Relaxed structures: P2/c GdTaO4(010) on P63mc CdSe(11-20)

2 cells of GdTaO4(010) on 1 of CdSe(11-20), with [101] along [0001]; the film is strained by +1.8% and −4.6% in the plane and +1.5% along its normal. The learned potential PET-MAD placed the film on the substrate, for up to three pairs of terminations. DFT then relaxed up to 6 Å on each side of the interface, with the rest of the substrate held and the rest of the film rigid, and the same atoms of each slab alone.

The interface (22 Cd, 16 Gd, 64 O, 22 Se and 16 Ta atoms), relaxed in r2SCAN+rVV10:
140
Lattice="7.0487 0 0 0 7.4971 0 0 0 60.48" pbc="T T F"
Se 0.739 2.359 7.773
Se 4.264 5.131 7.773
Cd 3.142 2.926 8.469
Cd 6.669 4.565 8.468
Cd 7.027 1.241 10.014
Cd 3.5 6.252 10.014
Se 4.348 1.275 10.109
Se 0.823 6.218 10.108
Se 0.837 2.482 12.222
Se 4.361 5.013 12.223
Cd 3.493 2.511 12.289
Cd 7.017 4.984 12.289
Se 4.394 1.25 14.409
Cd 7.047 1.25 14.409
Se 0.87 6.248 14.409
Cd 3.523 6.248 14.409
Se 0.87 2.499 16.573
Cd 3.523 2.499 16.573
Se 4.394 4.998 16.573
Cd 7.047 4.998 16.573
Se 4.394 1.25 18.737
Cd 7.047 1.25 18.737
Se 0.87 6.248 18.737
Cd 3.523 6.248 18.737
Se 0.87 2.499 20.902
Cd 3.523 2.499 20.902
Se 4.394 4.998 20.902
Cd 7.047 4.998 20.902
Se 4.394 1.25 23.066
Cd 7.047 1.25 23.066
Se 0.87 6.248 23.066
Cd 3.523 6.248 23.066
Se 0.881 2.534 25.195
Cd 3.526 2.474 25.237
Cd 0.003 5.025 25.238
Se 4.407 4.966 25.193
Cd 7.027 1.321 27.349
Cd 3.511 6.192 27.341
Se 4.404 1.177 27.367
Se 0.888 6.34 27.356
Cd 3.436 2.563 29.347
Cd 6.983 4.961 29.34
Se 0.854 2.548 29.469
Se 4.399 4.96 29.453
O 3.085 1.822 31.545
O 6.62 5.682 31.542
O 5.869 1.665 31.631
O 2.354 5.694 31.63
Gd 0.935 1.852 32.359
Gd 4.474 5.607 32.353
Ta 4.475 1.822 32.789
Ta 0.957 5.627 32.791
O 4.436 0.006 33.531
O 4.456 3.682 33.452
O 0.928 3.774 33.465
O 0.912 7.445 33.523
O 2.77 1.746 34.243
O 6.292 5.498 34.235
O 6.103 1.964 34.278
O 2.57 5.707 34.296
Ta 6.205 3.738 35.011
Ta 2.683 7.481 35.032
Gd 2.681 3.72 35.353
Gd 6.208 7.473 35.362
O 1.271 0.318 36.198
O 0.568 3.413 36.177
O 4.792 4.063 36.173
O 4.092 7.16 36.203
O 5.859 1.507 37.155
O 3.027 2.209 37.158
O 2.335 5.256 37.155
O 6.552 5.957 37.158
Gd 0.92 1.855 37.978
Gd 4.444 5.604 37.978
Ta 4.444 1.856 38.335
Ta 0.92 5.605 38.335
O 4.396 0.069 39.111
O 4.488 3.643 39.113
O 0.872 3.817 39.111
O 0.964 7.392 39.113
O 2.729 1.768 39.782
O 6.157 1.944 39.781
O 6.254 5.516 39.782
O 2.633 5.692 39.781
Ta 6.205 3.73 40.56
Ta 2.68 7.479 40.56
Gd 2.68 3.73 40.915
Gd 6.204 7.478 40.915
O 1.264 0.335 41.736
O 0.573 3.379 41.737
O 4.788 4.084 41.736
O 4.098 7.127 41.737
O 5.859 1.507 42.699
O 3.027 2.209 42.703
O 2.335 5.256 42.699
O 6.552 5.957 42.703
Gd 0.92 1.855 43.522
Gd 4.444 5.604 43.522
Ta 4.444 1.856 43.879
Ta 0.92 5.605 43.879
O 4.396 0.069 44.655
O 4.488 3.643 44.657
O 0.872 3.817 44.655
O 0.964 7.392 44.657
O 2.729 1.768 45.327
O 6.157 1.944 45.325
O 6.254 5.516 45.327
O 2.633 5.692 45.325
Ta 6.205 3.73 46.104
Ta 2.68 7.479 46.104
Gd 2.68 3.73 46.46
Gd 6.204 7.478 46.46
O 1.264 0.335 47.281
O 0.573 3.379 47.281
O 4.788 4.084 47.281
O 4.098 7.127 47.281
O 5.872 1.529 48.209
O 3.014 2.185 48.208
O 2.347 5.277 48.209
O 6.538 5.933 48.208
Gd 0.92 1.856 49.042
Gd 4.444 5.604 49.042
Ta 4.442 1.856 49.355
Ta 0.917 5.605 49.355
O 4.383 0.087 50.116
O 4.493 3.624 50.118
O 0.859 3.836 50.116
O 0.969 7.373 50.118
O 2.667 1.782 50.891
O 6.208 1.932 50.898
O 6.191 5.53 50.891
O 2.684 5.68 50.898
Ta 6.199 3.732 51.677
Ta 2.675 7.48 51.677
Gd 2.676 3.73 51.87
Gd 6.201 7.479 51.87
O 1.195 0.001 52.778
O 0.631 3.719 52.776
O 4.72 3.749 52.778
O 4.155 7.467 52.776

The strained slab of P2/c GdTaO4(010) alone (16 Gd, 64 O and 16 Ta atoms), relaxed in r2SCAN+rVV10:
96
Lattice="7.0487 0 0 0 7.4971 0 0 0 34.56" pbc="T T F"
O 5.899 1.845 6.653
O 2.989 1.873 6.654
O 2.374 5.593 6.653
O 6.513 5.622 6.654
Gd 0.919 1.858 7.534
Gd 4.444 5.607 7.534
Ta 4.444 1.859 7.778
Ta 0.919 5.607 7.778
O 4.457 0.058 8.562
O 4.431 3.658 8.563
O 0.933 3.807 8.562
O 0.907 7.407 8.563
O 2.736 1.745 9.322
O 6.153 1.971 9.322
O 6.261 5.494 9.322
O 2.628 5.72 9.322
Ta 6.207 3.732 10.093
Ta 2.683 7.481 10.093
Gd 2.682 3.733 10.416
Gd 6.207 7.481 10.416
O 1.267 0.3 11.257
O 0.573 3.418 11.257
O 4.792 4.049 11.257
O 4.098 7.167 11.257
O 5.86 1.51 12.215
O 3.029 2.211 12.219
O 2.336 5.258 12.215
O 6.553 5.96 12.219
Gd 0.921 1.857 13.039
Gd 4.445 5.606 13.039
Ta 4.445 1.859 13.396
Ta 0.921 5.607 13.396
O 4.398 0.071 14.171
O 4.49 3.646 14.174
O 0.873 3.82 14.171
O 0.965 7.394 14.174
O 2.731 1.77 14.843
O 6.159 1.946 14.842
O 6.255 5.519 14.843
O 2.634 5.695 14.842
Ta 6.206 3.732 15.62
Ta 2.681 7.481 15.62
Gd 2.681 3.732 15.976
Gd 6.205 7.481 15.976
O 1.265 0.338 16.797
O 0.574 3.381 16.797
O 4.789 4.086 16.797
O 4.099 7.13 16.797
O 5.86 1.51 17.76
O 3.029 2.211 17.763
O 2.336 5.258 17.76
O 6.553 5.96 17.763
Gd 0.921 1.857 18.583
Gd 4.445 5.606 18.583
Ta 4.445 1.859 18.94
Ta 0.921 5.607 18.94
O 4.398 0.071 19.716
O 4.49 3.646 19.718
O 0.873 3.82 19.716
O 0.965 7.394 19.718
O 2.731 1.77 20.387
O 6.159 1.946 20.386
O 6.255 5.519 20.387
O 2.634 5.695 20.386
Ta 6.206 3.732 21.165
Ta 2.681 7.481 21.165
Gd 2.681 3.732 21.52
Gd 6.205 7.481 21.52
O 1.265 0.338 22.342
O 0.574 3.381 22.342
O 4.789 4.086 22.342
O 4.099 7.13 22.342
O 5.873 1.531 23.27
O 3.015 2.187 23.268
O 2.349 5.279 23.27
O 6.539 5.936 23.268
Gd 0.921 1.858 24.103
Gd 4.446 5.607 24.103
Ta 4.443 1.859 24.416
Ta 0.918 5.607 24.416
O 4.384 0.09 25.176
O 4.495 3.627 25.179
O 0.86 3.838 25.176
O 0.97 7.375 25.179
O 2.668 1.784 25.952
O 6.21 1.934 25.958
O 6.192 5.533 25.952
O 2.685 5.683 25.958
Ta 6.2 3.734 26.738
Ta 2.676 7.483 26.738
Gd 2.677 3.732 26.931
Gd 6.202 7.481 26.931
O 1.196 0.003 27.838
O 0.632 3.721 27.837
O 4.721 3.752 27.838
O 4.156 7.47 27.837
